Relaxed structures from a DFT study of SiCl4 adsorbed on Si-terminated HfSi(210) (axes b < c < a)

They can include metastable forms and reference structures, such as a clean host or a free molecule. Learned potentials proposed many of the starting structures, and made any amorphous part.

A slab (Cl4Hf24Si25), relaxed in rev-vdW-DF2 with the first 20 atoms held:
53
Lattice="11.48 0 0 -4.7718 9.3161 0 0 0 25" pbc="T T F"
Si 0.788 1.233 6
Si 4.815 4.577 6
Si -1.598 5.891 6
Si 2.429 9.235 6
Hf 9.566 1.217 6.156
Hf 3.223 2.393 6.156
Hf 7.18 5.875 6.156
Hf 0.837 7.051 6.156
Hf 6.514 2.595 6.669
Hf 0.172 3.771 6.669
Hf 4.129 7.253 6.669
Hf -2.214 8.428 6.669
Si 4.923 0.411 6.825
Si 8.95 3.754 6.825
Si 2.537 5.069 6.825
Si 6.564 8.412 6.825
Si 2.329 3.303 8.543
Si 7.395 4.618 8.543
Si -0.057 7.961 8.543
Si 5.009 9.276 8.543
Hf 4.686 4.616 8.749
Hf 0.738 1.109 8.76
Hf -1.648 5.766 8.762
Hf 2.299 9.273 8.758
Hf 4.029 1.341 9.241
Hf 1.646 5.997 9.241
Hf 6.789 7.141 9.243
Hf 9.177 2.485 9.251
Si 0.077 3.758 9.349
Si -2.309 8.417 9.348
Si 6.451 2.533 9.358
Si 4.063 7.186 9.373
Hf 2.233 3.333 11.178
Hf 7.365 4.531 11.204
Hf -0.15 7.996 11.181
Hf 4.978 9.193 11.184
Si 4.941 3.325 11.335
Si -0.149 2.075 11.356
Si -2.535 6.737 11.356
Si 2.561 7.979 11.358
Hf 1.594 0.092 11.623
Hf 6.738 1.242 11.621
Hf -0.801 4.741 11.625
Hf 4.357 5.902 11.688
Si 1.581 5.851 12.043
Si 6.658 7.226 12.027
Si 3.993 1.197 12.062
Si 9.04 2.534 12.058
Cl 4.118 5.597 14.453
Cl 7.244 4.344 14.704
Si 5.876 5.569 15.588
Cl 6.592 7.455 15.792
Cl 5.351 4.82 17.405

A slab (Cl4Hf24Si25), relaxed in rev-vdW-DF2 with the first 20 atoms held:
53
Lattice="11.48 0 0 -4.7718 9.3161 0 0 0 25" pbc="T T F"
Si 0.788 1.233 6
Si 4.815 4.577 6
Si -1.598 5.891 6
Si 2.429 9.235 6
Hf 9.566 1.217 6.156
Hf 3.223 2.393 6.156
Hf 7.18 5.875 6.156
Hf 0.837 7.051 6.156
Hf 6.514 2.595 6.669
Hf 0.172 3.771 6.669
Hf 4.129 7.253 6.669
Hf -2.214 8.428 6.669
Si 4.923 0.411 6.825
Si 8.95 3.754 6.825
Si 2.537 5.069 6.825
Si 6.564 8.412 6.825
Si 2.329 3.303 8.543
Si 7.395 4.618 8.543
Si -0.057 7.961 8.543
Si 5.009 9.276 8.543
Hf 0.737 1.109 8.758
Hf 4.685 4.614 8.758
Hf -1.65 5.768 8.762
Hf 2.299 9.274 8.756
Hf 4.029 1.34 9.234
Hf 1.642 6 9.236
Hf 9.174 2.485 9.25
Si 0.077 3.76 9.348
Hf 6.791 7.145 9.254
Si 6.448 2.528 9.374
Si 4.064 7.19 9.355
Si -2.308 8.417 9.351
Hf 2.236 3.335 11.176
Hf 7.364 4.533 11.192
Hf -0.152 7.996 11.191
Hf 4.978 9.191 11.188
Si -0.151 2.079 11.346
Si 4.946 3.324 11.361
Si -2.538 6.735 11.364
Si 2.555 7.988 11.356
Hf 1.581 0.087 11.622
Hf -0.796 4.746 11.623
Hf 4.352 5.905 11.621
Hf 6.741 1.244 11.684
Si 3.96 1.203 12.027
Si 9.049 2.558 12.048
Si 1.607 5.845 12.043
Si 6.646 7.205 12.071
Cl 6.721 1.355 14.523
Cl -0.093 8.015 14.912
Cl 3.22 7.685 15.29
Si 1.617 8.897 15.56
Cl 6.212 0.09 17.52

A slab (Cl4Hf24Si25), relaxed in rev-vdW-DF2 with the first 20 atoms held:
53
Lattice="11.48 0 0 -4.7718 9.3161 0 0 0 25" pbc="T T F"
Si 0.788 1.233 6
Si 4.815 4.577 6
Si -1.598 5.891 6
Si 2.429 9.235 6
Hf 9.566 1.217 6.156
Hf 3.223 2.393 6.156
Hf 7.18 5.875 6.156
Hf 0.837 7.051 6.156
Hf 6.514 2.595 6.669
Hf 0.172 3.771 6.669
Hf 4.129 7.253 6.669
Hf -2.214 8.428 6.669
Si 4.923 0.411 6.825
Si 8.95 3.754 6.825
Si 2.537 5.069 6.825
Si 6.564 8.412 6.825
Si 2.329 3.303 8.543
Si 7.395 4.618 8.543
Si -0.057 7.961 8.543
Si 5.009 9.276 8.543
Hf 0.737 1.11 8.763
Hf 4.685 4.617 8.752
Hf -1.649 5.768 8.759
Hf 2.299 9.273 8.758
Hf 4.028 1.341 9.239
Hf 1.646 5.999 9.232
Hf 6.787 7.142 9.25
Hf 9.177 2.487 9.254
Si 0.078 3.759 9.35
Si -2.31 8.418 9.348
Si 6.45 2.531 9.356
Si 4.064 7.187 9.376
Hf 2.232 3.337 11.191
Hf 7.365 4.532 11.187
Hf -0.151 7.995 11.176
Hf 4.978 9.194 11.191
Si 4.94 3.325 11.34
Si -0.152 2.077 11.366
Si -2.537 6.738 11.35
Si 2.561 7.984 11.36
Hf 1.591 0.089 11.623
Hf 6.738 1.247 11.623
Hf -0.805 4.745 11.62
Hf 4.352 5.901 11.694
Si 1.578 5.862 12.02
Si 6.66 7.221 12.047
Si 3.994 1.188 12.051
Si 9.032 2.548 12.07
Cl 4.617 5.687 14.481
Cl 2.269 3.29 14.847
Si 2.993 5.026 15.619
Cl 1.574 6.473 15.676
Cl 3.726 4.692 17.488

A slab (Cl4Hf24Si25), relaxed in rev-vdW-DF2 with the first 20 atoms held:
53
Lattice="11.48 0 0 -4.7718 9.3161 0 0 0 25" pbc="T T F"
Si 0.788 1.233 6
Si 4.815 4.577 6
Si -1.598 5.891 6
Si 2.429 9.235 6
Hf 9.566 1.217 6.156
Hf 3.223 2.393 6.156
Hf 7.18 5.875 6.156
Hf 0.837 7.051 6.156
Hf 6.514 2.595 6.669
Hf 0.172 3.771 6.669
Hf 4.129 7.253 6.669
Hf -2.214 8.428 6.669
Si 4.923 0.411 6.825
Si 8.95 3.754 6.825
Si 2.537 5.069 6.825
Si 6.564 8.412 6.825
Si 2.329 3.303 8.543
Si 7.395 4.618 8.543
Si -0.057 7.961 8.543
Si 5.009 9.276 8.543
Hf 0.737 1.109 8.761
Hf 4.686 4.613 8.759
Hf -1.649 5.768 8.759
Hf 2.299 9.274 8.755
Hf 4.031 1.34 9.241
Hf 9.175 2.485 9.244
Hf 1.642 5.999 9.235
Si 0.077 3.76 9.347
Hf 6.79 7.144 9.252
Si -2.309 8.416 9.349
Si 6.449 2.528 9.377
Si 4.065 7.19 9.36
Hf 2.236 3.335 11.18
Hf 7.362 4.536 11.187
Hf -0.153 7.991 11.178
Hf 4.979 9.19 11.199
Si 2.555 7.985 11.348
Si -0.151 2.08 11.351
Si 4.947 3.321 11.366
Si -2.538 6.735 11.357
Hf 1.584 0.086 11.622
Hf -0.796 4.749 11.622
Hf 4.353 5.902 11.625
Hf 6.743 1.239 11.69
Si 3.968 1.192 12.045
Si 9.043 2.57 12.029
Si 1.601 5.85 12.046
Si 6.651 7.199 12.065
Cl 6.613 1.072 14.521
Cl 9.88 0.259 14.855
Cl 2.749 7.282 15.342
Si 3.237 9.239 15.561
Cl 7.864 0.486 17.51

A slab (Cl4Hf24Si25), relaxed in rev-vdW-DF2 with the first 20 atoms held:
53
Lattice="11.48 0 0 -4.7718 9.3161 0 0 0 25" pbc="T T F"
Si 0.788 1.233 6
Si 4.815 4.577 6
Si -1.598 5.891 6
Si 2.429 9.235 6
Hf 9.566 1.217 6.156
Hf 3.223 2.393 6.156
Hf 7.18 5.875 6.156
Hf 0.837 7.051 6.156
Hf 6.514 2.595 6.669
Hf 0.172 3.771 6.669
Hf 4.129 7.253 6.669
Hf -2.214 8.428 6.669
Si 4.923 0.411 6.825
Si 8.95 3.754 6.825
Si 2.537 5.069 6.825
Si 6.564 8.412 6.825
Si 2.329 3.303 8.543
Si 7.395 4.618 8.543
Si -0.057 7.961 8.543
Si 5.009 9.276 8.543
Hf 0.737 1.11 8.759
Hf 4.685 4.616 8.756
Hf -1.649 5.767 8.761
Hf 2.3 9.271 8.759
Hf 4.028 1.341 9.236
Hf 1.645 5.998 9.241
Hf 6.789 7.143 9.244
Hf 9.177 2.486 9.252
Si 0.077 3.759 9.349
Si -2.309 8.419 9.347
Si 6.45 2.532 9.36
Si 4.063 7.186 9.377
Hf 2.233 3.333 11.178
Hf 7.365 4.532 11.199
Hf -0.149 7.993 11.18
Hf 4.976 9.194 11.187
Si 4.941 3.327 11.348
Si -0.152 2.077 11.357
Si -2.537 6.738 11.351
Si 2.561 7.979 11.366
Hf 1.59 0.091 11.622
Hf 6.739 1.244 11.625
Hf -0.802 4.744 11.622
Hf 4.357 5.897 11.69
Si 3.987 1.192 12.046
Si 1.582 5.851 12.045
Si 6.658 7.228 12.029
Si 9.037 2.541 12.065
Cl 4.231 5.74 14.522
Cl 7.494 4.901 14.847
Cl 5.117 2.632 15.353
Si 5.621 4.585 15.562
Cl 5.492 5.16 17.508
